Relaxed structures from a DFT study of the (10-12)[1-210] symmetric tilt grain boundary in hcp Hf

They can include metastable forms and reference structures, such as a clean host or a free molecule. Learned potentials proposed many of the starting structures, and made any amorphous part.

One form of the boundary (Hf32), relaxed in r2SCAN:
{"group": "Pmma", "cell": {"a": 29.796, "b": 3.198, "c": 7.494}, "sites": [["Hf", "2f", 0.25, 0.5, 0.2799], ["Hf", "2f", 0.25, 0.5, 0.8683], ["Hf", "4i", 0.0519, 0, 0.4804], ["Hf", "4i", 0.073, 0, 0.0637], ["Hf", "4i", 0.1756, 0, 0.0325], ["Hf", "4i", 0.1982, 0, 0.5851], ["Hf", "4j", 0.01, 0.5, 0.7953], ["Hf", "4j", 0.1163, 0.5, 0.7486], ["Hf", "4j", 0.1341, 0.5, 0.3406]]}

One form of the boundary (Hf32), relaxed in r2SCAN:
{"group": "Pmma", "cell": {"a": 29.796, "b": 3.198, "c": 7.494}, "sites": [["Hf", "2e", 0.25, 0, 0.2201], ["Hf", "2e", 0.25, 0, 0.6317], ["Hf", "4i", 0.01, 0, 0.7047], ["Hf", "4i", 0.1163, 0, 0.7514], ["Hf", "4i", 0.1341, 0, 0.1594], ["Hf", "4j", 0.0519, 0.5, 0.0196], ["Hf", "4j", 0.073, 0.5, 0.4363], ["Hf", "4j", 0.1756, 0.5, 0.4675], ["Hf", "4j", 0.1982, 0.5, 0.9149]]}

One form of the boundary (Hf32), relaxed in r2SCAN:
{"group": "Pmma", "cell": {"a": 29.796, "b": 3.198, "c": 7.494}, "sites": [["Hf", "2e", 0.25, 0, 0.2201], ["Hf", "2e", 0.25, 0, 0.6317], ["Hf", "4i", 0.01, 0, 0.7047], ["Hf", "4i", 0.1163, 0, 0.7514], ["Hf", "4i", 0.1341, 0, 0.1594], ["Hf", "4j", 0.0519, 0.5, 0.0196], ["Hf", "4j", 0.073, 0.5, 0.4363], ["Hf", "4j", 0.1756, 0.5, 0.4675], ["Hf", "4j", 0.1982, 0.5, 0.9149]]}

The cleaved cell (Hf32, net moment 3.5 μB), relaxed in r2SCAN:
32
Lattice="3.1985 0 0 0 7.4939 0 0 0 42.7959" pbc="T T F"
Hf 3.196 4.46 7.257
Hf 3.196 0.109 7.8
Hf 1.596 2.531 8.975
Hf 1.596 5.62 9.528
Hf 3.196 0.485 10.846
Hf 3.196 3.587 11.462
Hf 1.596 5.968 12.692
Hf 1.596 1.535 13.318
Hf 3.196 3.895 14.553
Hf 3.196 7.024 15.184
Hf 1.596 1.893 16.476
Hf 1.596 4.953 17.016
Hf 3.196 7.264 18.24
Hf 3.196 3.118 18.921
Hf 1.596 0.994 20.466
Hf 1.596 5.406 20.462
Hf 3.196 3.116 22.006
Hf 3.196 7.26 22.685
Hf 1.596 4.947 23.921
Hf 1.596 1.893 24.453
Hf 3.196 7.019 25.742
Hf 3.196 3.897 26.375
Hf 1.596 1.533 27.619
Hf 1.596 5.956 28.23
Hf 3.196 3.578 29.47
Hf 3.196 0.507 30.115
Hf 1.596 5.623 31.338
Hf 1.596 2.53 31.945
Hf 3.196 0.168 33.269
Hf 3.196 4.569 33.826
Hf 1.596 2.152 34.997
Hf 1.596 6.501 35.539

The cleaved cell (Hf32, net moment 0.8 μB), relaxed in r2SCAN:
32
Lattice="3.1985 0 0 0 7.4939 0 0 0 42.7959" pbc="T T F"
Hf 3.196 0.144 6.958
Hf 1.596 2.482 8.05
Hf 1.596 5.676 8.703
Hf 3.196 0.466 9.919
Hf 3.196 3.582 10.494
Hf 1.596 5.949 11.77
Hf 1.596 1.524 12.39
Hf 3.196 3.892 13.619
Hf 3.196 7.014 14.252
Hf 1.596 1.891 15.547
Hf 1.596 4.941 16.072
Hf 3.196 7.259 17.307
Hf 3.196 3.121 17.989
Hf 1.596 0.992 19.525
Hf 1.596 5.405 19.535
Hf 3.196 3.116 21.072
Hf 3.196 7.269 21.75
Hf 1.596 4.951 22.984
Hf 1.596 1.897 23.519
Hf 3.196 7.022 24.81
Hf 3.196 3.908 25.438
Hf 1.596 1.533 26.685
Hf 1.596 5.968 27.292
Hf 3.196 3.583 28.54
Hf 3.196 0.507 29.17
Hf 1.596 5.617 30.397
Hf 1.596 2.549 31.03
Hf 3.196 0.181 32.304
Hf 3.196 4.564 32.874
Hf 1.596 2.277 34.092
Hf 1.596 6.575 34.745
Hf 3.196 4.237 35.838
